Relaxed structures from a DFT study of SiBr3CH3 adsorbed on Si-terminated hexagonal MoSi2(10-11)

They can include metastable forms and reference structures, such as a clean host or a free molecule. Learned potentials proposed many of the starting structures, and made any amorphous part.

A slab (Br3CH3Mo18Si43), relaxed in rev-vdW-DF2 with the first 27 atoms held:
68
Lattice="10.3614 0 0 -1.1248 10.3002 0 0 0 25" pbc="T T F"
Si 4.466 0.665 6
Si 9.451 2.389 6.018
Si 7.545 4.098 6
Si 2.169 5.822 6.018
Si 0.262 7.532 6
Si 5.248 9.255 6.018
Si 1.502 1.751 6.596
Si 4.58 5.184 6.596
Si 7.659 8.617 6.596
Si 7.383 1.099 7.139
Mo 5.476 2.832 7.148
Si 0.1 4.532 7.139
Mo 8.555 6.265 7.148
Si 3.179 7.965 7.139
Mo 1.273 9.699 7.148
Mo 9.818 0.487 7.717
Mo 2.536 3.92 7.717
Mo 5.614 7.354 7.717
Si 3.408 1.566 8.296
Mo 8.417 3.292 8.287
Si 6.487 4.999 8.296
Mo 1.134 6.726 8.287
Si -0.796 8.433 8.296
Mo 4.213 10.159 8.287
Si 0.491 2.657 8.839
Si 3.57 6.09 8.839
Si 6.649 9.524 8.839
Si 1.392 0.372 9.374
Si 6.366 2.106 9.429
Si 4.47 3.806 9.373
Si 9.444 5.539 9.43
Si 7.549 7.239 9.374
Si 2.161 8.971 9.431
Si 8.771 1.478 10.08
Si 1.487 4.914 10.085
Si 4.566 8.349 10.085
Mo 2.342 2.558 10.48
Mo 5.421 5.993 10.479
Mo 8.502 9.423 10.477
Si 4.275 0.84 10.589
Si 7.353 4.275 10.588
Si 0.071 7.706 10.591
Mo 6.706 0.194 11.177
Mo 9.782 3.624 11.175
Mo 2.5 7.057 11.181
Mo 5.26 3.055 11.61
Mo 8.338 6.487 11.615
Mo 1.056 9.921 11.616
Si 0.314 1.28 11.836
Si 3.396 4.712 11.834
Si 6.476 8.15 11.838
Si 7.659 2.404 12.226
Si 0.376 5.836 12.232
Si 3.455 9.273 12.23
Si 8.777 0.019 12.828
Si 3.231 1.734 12.823
Si 1.492 3.451 12.831
Si 6.306 5.168 12.821
Si 4.575 6.888 12.831
Si 9.383 8.606 12.827
H 4.803 3.421 15.124
Br 8.256 2.883 15.548
Br 5.902 0.134 15.599
C 4.985 3.317 16.206
Si 6.369 2.123 16.493
H 5.246 4.299 16.626
H 4.069 2.946 16.688
Br 6.761 1.852 18.663

A slab (Br3CH3Mo18Si43), relaxed in rev-vdW-DF2 with the first 27 atoms held:
68
Lattice="10.3614 0 0 -1.1248 10.3002 0 0 0 25" pbc="T T F"
Si 4.466 0.665 6
Si 9.451 2.389 6.018
Si 7.545 4.098 6
Si 2.169 5.822 6.018
Si 0.262 7.532 6
Si 5.248 9.255 6.018
Si 1.502 1.751 6.596
Si 4.58 5.184 6.596
Si 7.659 8.617 6.596
Si 7.383 1.099 7.139
Mo 5.476 2.832 7.148
Si 0.1 4.532 7.139
Mo 8.555 6.265 7.148
Si 3.179 7.965 7.139
Mo 1.273 9.699 7.148
Mo 9.818 0.487 7.717
Mo 2.536 3.92 7.717
Mo 5.614 7.354 7.717
Si 3.408 1.566 8.296
Mo 8.417 3.292 8.287
Si 6.487 4.999 8.296
Mo 1.134 6.726 8.287
Si -0.796 8.433 8.296
Mo 4.213 10.159 8.287
Si 0.491 2.657 8.839
Si 3.57 6.09 8.839
Si 6.649 9.524 8.839
Si 1.391 0.373 9.373
Si 6.365 2.106 9.43
Si 4.47 3.806 9.375
Si 9.443 5.538 9.431
Si 7.549 7.239 9.374
Si 2.162 8.972 9.43
Si 8.77 1.481 10.085
Si 1.487 4.916 10.086
Si 4.567 8.344 10.08
Mo 2.343 2.56 10.477
Mo 5.422 5.989 10.478
Mo 8.499 9.424 10.479
Si 4.273 0.844 10.587
Si 7.355 4.272 10.591
Si 0.072 7.707 10.591
Mo 6.703 0.192 11.172
Mo 9.784 3.624 11.182
Mo 2.503 7.06 11.184
Mo 5.26 3.052 11.616
Mo 8.338 6.488 11.616
Mo 1.056 9.922 11.61
Si 0.318 1.28 11.835
Si 3.397 4.712 11.836
Si 6.471 8.148 11.839
Si 7.66 2.402 12.233
Si 0.377 5.839 12.232
Si 3.456 9.28 12.223
Si 8.77 0.02 12.831
Si 3.227 1.731 12.826
Si 1.499 3.449 12.831
Si 6.308 5.168 12.825
Si 4.579 6.884 12.825
Si 9.382 8.609 12.825
H 1.561 7.622 14.616
Br 4.145 9.802 15.51
C 1.748 7.454 15.689
H 2.538 6.697 15.804
Br 1.816 0.295 16.228
H 0.823 7.09 16.16
Si 2.266 9.048 16.479
Br 2.683 8.773 18.642

A slab (Br3CH3Mo18Si43), relaxed in rev-vdW-DF2 with the first 27 atoms held:
68
Lattice="10.3614 0 0 -1.1248 10.3002 0 0 0 25" pbc="T T F"
Si 4.466 0.665 6
Si 9.451 2.389 6.018
Si 7.545 4.098 6
Si 2.169 5.822 6.018
Si 0.262 7.532 6
Si 5.248 9.255 6.018
Si 1.502 1.751 6.596
Si 4.58 5.184 6.596
Si 7.659 8.617 6.596
Si 7.383 1.099 7.139
Mo 5.476 2.832 7.148
Si 0.1 4.532 7.139
Mo 8.555 6.265 7.148
Si 3.179 7.965 7.139
Mo 1.273 9.699 7.148
Mo 9.818 0.487 7.717
Mo 2.536 3.92 7.717
Mo 5.614 7.354 7.717
Si 3.408 1.566 8.296
Mo 8.417 3.292 8.287
Si 6.487 4.999 8.296
Mo 1.134 6.726 8.287
Si -0.796 8.433 8.296
Mo 4.213 10.159 8.287
Si 0.491 2.657 8.839
Si 3.57 6.09 8.839
Si 6.649 9.524 8.839
Si 1.391 0.373 9.373
Si 6.364 2.105 9.431
Si 4.471 3.807 9.374
Si 9.443 5.539 9.43
Si 7.549 7.24 9.373
Si 2.16 8.972 9.431
Si 8.767 1.482 10.086
Si 1.486 4.913 10.084
Si 4.564 8.349 10.086
Mo 2.343 2.556 10.476
Mo 5.422 5.992 10.477
Mo 8.499 9.426 10.477
Si 4.274 0.841 10.592
Si 7.352 4.274 10.591
Si 0.072 7.708 10.59
Mo 6.703 0.193 11.181
Mo 9.782 3.626 11.18
Mo 2.501 7.056 11.179
Mo 5.258 3.056 11.618
Mo 8.339 6.489 11.613
Mo 1.055 9.921 11.614
Si 0.316 1.28 11.832
Si 3.394 4.714 11.832
Si 6.477 8.149 11.83
Si 7.659 2.409 12.235
Si 0.38 5.84 12.234
Si 3.455 9.273 12.235
Si 8.778 0.02 12.829
Si 3.22 1.742 12.828
Si 1.484 3.451 12.821
Si 6.307 5.177 12.827
Si 4.573 6.891 12.827
Si 9.384 8.602 12.823
Br 1.748 8.188 15.675
Br -0.359 5.262 15.831
Br 3.239 4.916 16.066
Si 1.506 6.191 16.628
C 1.393 6.359 18.473
H 0.533 6.99 18.736
H 1.267 5.367 18.93
H 2.312 6.821 18.86

A slab (Br3CH3Mo18Si43), relaxed in rev-vdW-DF2 with the first 27 atoms held:
68
Lattice="10.3614 0 0 -1.1248 10.3002 0 0 0 25" pbc="T T F"
Si 4.466 0.665 6
Si 9.451 2.389 6.018
Si 7.545 4.098 6
Si 2.169 5.822 6.018
Si 0.262 7.532 6
Si 5.248 9.255 6.018
Si 1.502 1.751 6.596
Si 4.58 5.184 6.596
Si 7.659 8.617 6.596
Si 7.383 1.099 7.139
Mo 5.476 2.832 7.148
Si 0.1 4.532 7.139
Mo 8.555 6.265 7.148
Si 3.179 7.965 7.139
Mo 1.273 9.699 7.148
Mo 9.818 0.487 7.717
Mo 2.536 3.92 7.717
Mo 5.614 7.354 7.717
Si 3.408 1.566 8.296
Mo 8.417 3.292 8.287
Si 6.487 4.999 8.296
Mo 1.134 6.726 8.287
Si -0.796 8.433 8.296
Mo 4.213 10.159 8.287
Si 0.491 2.657 8.839
Si 3.57 6.09 8.839
Si 6.649 9.524 8.839
Si 1.391 0.373 9.373
Si 6.365 2.106 9.43
Si 4.47 3.806 9.374
Si 9.443 5.537 9.431
Si 7.549 7.239 9.374
Si 2.162 8.972 9.429
Si 8.769 1.481 10.085
Si 1.487 4.915 10.085
Si 4.567 8.344 10.08
Mo 2.342 2.559 10.479
Mo 5.423 5.989 10.477
Mo 8.499 9.425 10.48
Si 4.274 0.842 10.588
Si 7.354 4.272 10.592
Si 0.072 7.707 10.589
Mo 6.703 0.191 11.175
Mo 9.782 3.624 11.181
Mo 2.502 7.06 11.177
Mo 5.259 3.053 11.616
Mo 8.338 6.488 11.616
Mo 1.056 9.922 11.61
Si 0.317 1.279 11.834
Si 3.397 4.716 11.837
Si 6.471 8.147 11.836
Si 7.658 2.403 12.232
Si 0.376 5.839 12.23
Si 3.455 9.271 12.225
Si 8.773 0.017 12.831
Si 3.227 1.735 12.822
Si 1.496 3.454 12.831
Si 6.304 5.173 12.827
Si 4.573 6.886 12.828
Si 9.388 8.601 12.823
H 0.604 10.276 15.139
Br 4.061 9.757 15.544
Br 1.722 6.994 15.606
C 0.791 10.172 16.219
Si 2.183 8.985 16.499
H 2.172 0.855 16.639
H -0.121 9.794 16.704
Br 2.588 8.716 18.666
